Relaxed structures from a DFT study of the etch step (*O)2SiF2 + PF5(g) → (*O)SiF3 + *OPF4 (PF5 breaking the Si-O back bond; once the site has reacted with 1 HF) on α-cristobalite SiO2(101) with 4.9 single silanols per nm²

They can include metastable forms, forms that only their symmetry keeps from distorting, and reference structures, such as a clean host or a free molecule. Many lattices were held, and may come from another functional. Learned potentials proposed many of the starting structures, and made any amorphous part.

A slab (7 F, 16 H, 63 O, 1 P and 32 Si atoms), relaxed in r2SCAN+rVV10 with the first 40 atoms held:
119
Lattice="12.8567 0 0 -2.0524 12.6918 0 0 0 25" pbc="T T F"
H 7.08 2.814 6
H 3.353 5.987 6
H -0.375 9.16 6
H 8.755 12.333 6
H 1.73 0.184 6.474
H 10.859 3.357 6.474
H 7.132 6.53 6.474
H 3.405 9.703 6.474
O 5.86 1.102 7.332
O 2.133 4.275 7.332
O 11.262 7.448 7.332
O 7.535 10.621 7.332
Si 6.589 2.542 7.355
Si 2.862 5.715 7.355
Si -0.866 8.888 7.355
Si 8.264 12.061 7.355
Si 2.254 0.295 7.843
O 9.267 0.518 7.774
Si 11.383 3.467 7.843
O 5.539 3.691 7.774
Si 7.656 6.64 7.843
O 1.812 6.864 7.774
Si 3.929 9.813 7.843
O 10.941 10.037 7.774
O 0 2.816 7.898
O 9.129 5.989 7.898
O 5.402 9.162 7.898
O 1.675 12.335 7.898
Si 5.232 0.017 8.345
O 2.383 1.84 8.29
Si 1.505 3.19 8.345
O 11.512 5.013 8.29
Si 10.634 6.363 8.345
O 7.785 8.186 8.29
Si 6.907 9.536 8.345
O 4.058 11.358 8.29
O 7.806 2.577 8.414
O 4.078 5.75 8.414
O 0.351 8.923 8.414
O 9.481 12.096 8.414
Si 1.65 8.062 8.844
Si 10.776 11.238 8.842
Si 9.104 1.714 8.86
O 10.408 2.67 8.872
Si 5.375 4.893 8.851
O 6.682 5.842 8.865
O 2.95 9.023 8.866
O -0.774 12.19 8.865
O 1.521 3.971 9.748
O 10.696 7.021 9.815
O 6.947 10.156 9.83
O 5.245 0.602 9.878
O 5.173 4.3 10.343
O 1.448 7.444 10.319
O 10.54 10.645 10.322
O 8.947 1.132 10.383
O 0.475 2.162 11.212
Si 0.983 3.696 11.232
O 9.204 5.409 11.221
O 1.642 11.683 11.235
Si 4.48 0.4 11.288
Si 10.054 6.785 11.269
O 5.598 8.41 11.277
Si 6.292 9.872 11.282
O 3.497 1.649 11.587
O 9.05 8 11.613
O 5.156 10.968 11.624
O -0.162 4.747 11.656
O 11.185 0.853 11.823
Si 9.694 1.431 11.792
Si 1.998 7.63 11.828
Si -1.721 10.821 11.811
H 5.463 11.868 11.783
Si 5.748 4.451 11.851
O -0.309 10.048 11.93
O 7.229 3.82 11.96
O 3.465 6.985 11.988
O 9.675 2.992 12.136
O 2.235 3.898 12.228
O 2.128 9.206 12.181
O -1.447 12.373 12.158
Si -0.141 1.111 12.278
Si 8.736 4.294 12.296
O 5.849 5.998 12.296
Si 1.199 10.516 12.267
O 11.207 6.752 12.394
Si 4.986 7.372 12.364
O 7.489 9.933 12.373
O 5.513 0.38 12.564
Si 3.36 2.848 12.691
Si 8.833 9.127 12.747
O 4.783 3.598 12.839
Si -0.321 5.908 12.794
O 0.96 6.892 12.817
O 10.088 10.143 12.841
O 8.908 0.513 12.952
O 1.329 11.191 13.746
O -0.028 1.716 13.767
O 8.949 4.83 13.812
O 5.008 7.997 13.856
H 8.659 5.722 14.038
Si 5.717 0.13 14.122
H 0.868 1.941 14.072
O 2.772 2.294 14.099
H 5.802 8.442 14.169
O 8.621 8.352 14.168
O -0.452 5.297 14.281
P 9.48 0.202 14.408
H 11.683 4.681 14.447
F 6.612 11.535 14.432
F 8.782 12.152 14.434
F 10.187 1.63 14.467
H 1.487 10.597 14.485
F 4.016 11.35 14.504
F 6.86 1.099 14.598
H 3.276 1.649 14.611
H 9.031 8.728 14.951
F 4.52 0.556 15.07
F 8.978 0.468 15.855

A slab (7 F, 16 H, 63 O, 1 P and 32 Si atoms), relaxed in r2SCAN+rVV10 with the first 40 atoms held:
119
Lattice="12.8567 0 0 -2.0524 12.6918 0 0 0 25" pbc="T T F"
H 7.08 2.814 6
H 3.353 5.987 6
H -0.375 9.16 6
H 8.755 12.333 6
H 1.73 0.184 6.474
H 10.859 3.357 6.474
H 7.132 6.53 6.474
H 3.405 9.703 6.474
O 5.86 1.102 7.332
O 2.133 4.275 7.332
O 11.262 7.448 7.332
O 7.535 10.621 7.332
Si 6.589 2.542 7.355
Si 2.862 5.715 7.355
Si -0.866 8.888 7.355
Si 8.264 12.061 7.355
Si 2.254 0.294 7.843
O 9.266 0.518 7.774
Si 11.383 3.467 7.843
O 5.539 3.691 7.774
Si 7.656 6.64 7.843
O 1.812 6.864 7.774
Si 3.929 9.813 7.843
O 10.942 10.037 7.774
O 0 2.816 7.898
O 9.129 5.989 7.898
O 5.402 9.162 7.898
O 1.675 12.335 7.898
Si 5.232 0.017 8.345
O 2.383 1.84 8.29
Si 1.505 3.19 8.345
O 11.512 5.013 8.29
Si 10.634 6.363 8.345
O 7.785 8.186 8.29
Si 6.907 9.536 8.345
O 4.058 11.358 8.29
O 7.806 2.577 8.414
O 4.078 5.75 8.414
O 0.351 8.923 8.414
O 9.48 12.096 8.414
Si 1.65 8.061 8.85
Si 10.776 11.238 8.846
Si 9.103 1.713 8.857
O 10.408 2.666 8.872
Si 5.377 4.893 8.853
O 6.681 5.846 8.864
O 2.95 9.024 8.867
O -0.773 12.189 8.865
O 1.566 3.982 9.741
O 10.679 7.035 9.811
O 6.932 10.161 9.825
O 5.234 0.591 9.883
O 5.201 4.291 10.344
O 1.454 7.45 10.331
O 10.529 10.668 10.332
O 8.931 1.121 10.378
O 0.447 2.161 11.121
Si 0.967 3.689 11.195
O 9.129 5.478 11.211
Si 4.45 0.408 11.288
Si 9.999 6.841 11.256
O 5.525 8.482 11.317
Si 6.24 9.933 11.271
O 1.604 11.693 11.254
H 5.377 11.973 11.416
O 5.105 11.056 11.53
O 3.473 1.674 11.56
O -0.189 4.75 11.57
O 9.041 8.086 11.596
O 11.171 0.894 11.818
Si 9.684 1.48 11.773
Si 11.082 10.847 11.839
Si 5.734 4.486 11.865
Si 1.954 7.635 11.86
O 9.686 3.06 12.01
O -0.364 10.071 11.977
O 7.214 3.87 12.062
O 3.427 7.026 12.076
Si -0.15 1.15 12.238
O 2.051 9.209 12.225
O -1.478 12.401 12.182
O 2.161 3.87 12.266
Si 8.739 4.341 12.295
O 5.816 6.044 12.256
Si 1.147 10.538 12.298
O 11.159 6.771 12.383
Si 4.962 7.414 12.404
O 7.432 10.035 12.359
O 5.475 0.417 12.565
Si 3.339 2.852 12.685
Si -0.393 5.879 12.725
Si 8.745 9.188 12.75
O 4.737 3.644 12.831
O 0.899 6.852 12.811
O 10.015 10.192 12.856
O 8.909 0.634 12.979
O 0.028 1.855 13.688
O 8.962 4.897 13.802
O 1.295 11.234 13.763
O 5.057 8 13.906
H 0.949 1.901 14.01
Si 5.73 0.14 14.111
O 2.792 2.263 14.098
O -0.742 5.145 14.135
H 9.861 4.828 14.154
H 5.922 8.269 14.238
O 8.39 8.471 14.163
H -0.373 4.264 14.279
P 9.512 0.356 14.426
F 10.227 1.797 14.429
H 8.841 7.652 14.392
H 1.389 10.657 14.526
F 4.056 11.36 14.454
F 6.67 11.683 14.502
F 8.824 12.329 14.462
F 6.847 1.137 14.584
H 3.324 1.635 14.605
F 4.538 0.533 15.086
F 9.004 0.691 15.854
